Relaxed surfaces of YLi2Au4 (I4/mmm)

Miller indices refer to the conventional cell with roughly a = 6.8 Å, c = 5.2 Å. A slab's termination, or an adsorbate's site, needn't be the most stable one. Unless it was free, the lattice is the bulk crystal's, which may come from another functional.

A (110) slab (8 Au, 4 Li and 2 Y atoms), relaxed in r2SCAN with the first 7 atoms held:
14
Lattice="5.2192 0 0 2.6096 4.9442 0 0 0 23.1977" pbc="T T F"
Au 2.61 1.959 6.373
Au 5.219 2.985 6.373
Y 0 0 6.553
Au 2.61 0 8.391
Li 1.305 2.472 8.872
Li 3.914 2.472 8.872
Au 0 0 9.353
Y 2.61 0 11.338
Au 5.219 1.975 11.363
Au 2.61 2.969 11.363
Au 0 0 13.431
Li 1.305 2.472 13.698
Li 3.914 2.472 13.698
Au 2.61 0 14.192

A (110) slab with H added as an adsorbate (24 Au, 1 H, 12 Li and 6 Y atoms), relaxed in r2SCAN with the first 21 atoms held:
43
Lattice="7.8288 4.9442 0 -7.8288 4.9442 0 0 0 23.1977" pbc="T T F"
Au -5.219 4.944 6.503
Au 0 4.944 6.503
Au 5.219 4.944 6.503
Li -3.914 2.472 7.013
Li -1.305 2.472 7.013
Li 1.305 2.472 7.013
Li 3.914 2.472 7.013
Li -1.305 7.416 7.013
Li 1.305 7.416 7.013
Au 0 0 7.289
Au -2.61 4.944 7.289
Au 2.61 4.944 7.289
Au 0 1.991 9.353
Au -2.61 2.953 9.353
Au 2.61 2.953 9.353
Y -5.219 4.944 9.353
Y 0 4.944 9.353
Y 5.219 4.944 9.353
Au -2.61 6.935 9.353
Au 2.61 6.935 9.353
Au 0 7.898 9.353
Au 0.001 0 11.3
Au -2.614 4.944 11.336
Au 2.617 4.944 11.336
Li -3.913 2.472 11.854
Li -1.297 2.455 11.876
Li 1.299 2.455 11.876
Li -3.913 7.416 11.854
Li -1.297 7.433 11.876
Li 1.299 7.434 11.876
Au -5.201 4.944 12.345
Au 0.002 4.944 12.253
Au 5.205 4.944 12.345
Y 0.001 0 14.116
Y -2.499 4.944 14.175
Y 2.506 4.944 14.173
Au -2.619 1.965 14.327
Au 2.62 1.965 14.327
Au -2.619 7.924 14.327
Au 2.62 7.923 14.327
Au 0.001 2.991 14.377
Au 0.001 6.898 14.377
H -0.006 4.944 14.892

A (110) slab with H added as an adsorbate (24 Au, 1 H, 12 Li and 6 Y atoms), relaxed in r2SCAN with the first 21 atoms held:
43
Lattice="7.8288 4.9442 0 -7.8288 4.9442 0 0 0 23.1977" pbc="T T F"
Au -2.61 1.959 6.373
Au 2.61 1.959 6.373
Au 0 2.985 6.373
Au 0 6.903 6.373
Au -2.61 7.929 6.373
Au 2.61 7.929 6.373
Y 0 0 6.553
Y -2.61 4.944 6.553
Y 2.61 4.944 6.553
Au -5.219 4.944 8.391
Au 0 4.944 8.391
Au 5.219 4.944 8.391
Li -3.914 2.472 8.872
Li -1.305 2.472 8.872
Li 1.305 2.472 8.872
Li 3.914 2.472 8.872
Li -1.305 7.416 8.872
Li 1.305 7.416 8.872
Au 0 0 9.353
Au -2.61 4.944 9.353
Au 2.61 4.944 9.353
Au -2.594 2.949 11.344
Y -0.005 4.937 11.327
Y 5.224 4.937 11.327
Au 2.61 6.938 11.315
Au -0.015 7.893 11.344
Au 0.027 1.974 11.394
Au 2.61 2.986 11.385
Y -5.219 4.939 11.365
Au -2.637 6.918 11.394
Au -2.589 4.925 13.405
Au 2.61 5.023 13.393
Au -0.02 9.869 13.405
Li -1.312 2.475 13.699
Li -3.963 2.603 13.69
Li -1.298 7.419 13.699
Li 1.353 7.547 13.69
Li 1.347 2.523 13.866
Li 3.872 2.523 13.866
Au 0.013 4.997 14.169
Au 5.207 4.997 14.169
Au -5.219 5.062 14.231
H 2.61 1.75 14.992

A (110) slab with H added as an adsorbate (24 Au, 1 H, 12 Li and 6 Y atoms), relaxed in r2SCAN with the first 21 atoms held:
43
Lattice="7.8288 4.9442 0 -7.8288 4.9442 0 0 0 23.1977" pbc="T T F"
Au -2.61 1.959 6.373
Au 2.61 1.959 6.373
Au 0 2.985 6.373
Au 0 6.903 6.373
Au -2.61 7.929 6.373
Au 2.61 7.929 6.373
Y 0 0 6.553
Y -2.61 4.944 6.553
Y 2.61 4.944 6.553
Au -5.219 4.944 8.391
Au 0 4.944 8.391
Au 5.219 4.944 8.391
Li -3.914 2.472 8.872
Li -1.305 2.472 8.872
Li 1.305 2.472 8.872
Li 3.914 2.472 8.872
Li -1.305 7.416 8.872
Li 1.305 7.416 8.872
Au 0 0 9.353
Au -2.61 4.944 9.353
Au 2.61 4.944 9.353
Au -2.588 2.959 11.347
Au 2.588 2.959 11.347
Y -5.227 4.944 11.323
Y 0 4.944 11.336
Y 5.227 4.944 11.323
Au -2.588 6.929 11.347
Au 2.588 6.929 11.347
Au 0 1.88 11.452
Au 0 8.009 11.452
Au -2.588 4.944 13.382
Au 2.588 4.944 13.382
Au 0 0 13.593
Li -3.914 2.472 13.65
Li 3.914 2.472 13.65
Li -1.311 2.479 13.739
Li 1.311 2.479 13.739
Li -1.311 7.409 13.739
Li 1.311 7.409 13.739
Au -5.16 4.944 14.185
Au 0 4.944 14.185
Au 5.16 4.944 14.185
H 0 0 15.225

A (110) slab with S added as an adsorbate (24 Au, 12 Li, 1 S and 6 Y atoms), relaxed in r2SCAN with the first 21 atoms held:
43
Lattice="7.8288 4.9442 0 -7.8288 4.9442 0 0 0 23.1977" pbc="T T F"
Au -5.219 4.944 6.503
Au 0 4.944 6.503
Au 5.219 4.944 6.503
Li -3.914 2.472 7.013
Li -1.305 2.472 7.013
Li 1.305 2.472 7.013
Li 3.914 2.472 7.013
Li -1.305 7.416 7.013
Li 1.305 7.416 7.013
Au 0 0 7.289
Au -2.61 4.944 7.289
Au 2.61 4.944 7.289
Au 0 1.991 9.353
Au -2.61 2.953 9.353
Au 2.61 2.953 9.353
Y -5.219 4.944 9.353
Y 0 4.944 9.353
Y 5.219 4.944 9.353
Au -2.61 6.935 9.353
Au 2.61 6.935 9.353
Au 0 7.898 9.353
Au -0.001 0 11.257
Au -2.604 4.944 11.386
Au 2.605 4.944 11.385
Li -1.291 2.442 11.86
Li 1.291 2.441 11.858
Li 3.914 2.473 11.868
Li -1.291 7.446 11.86
Li 1.291 7.447 11.858
Li 3.914 7.415 11.868
Au -5.199 4.944 12.308
Au 0.001 4.944 12.273
Au 5.199 4.944 12.31
Y 0.001 0 14.056
Au -2.646 1.948 14.298
Au 2.649 1.948 14.297
Au 0.001 2.84 14.251
Y -2.364 4.944 14.336
Y 2.366 4.944 14.336
Au 0.001 7.048 14.251
Au -2.646 7.94 14.298
Au 2.649 7.941 14.297
S 0.001 4.944 15.744
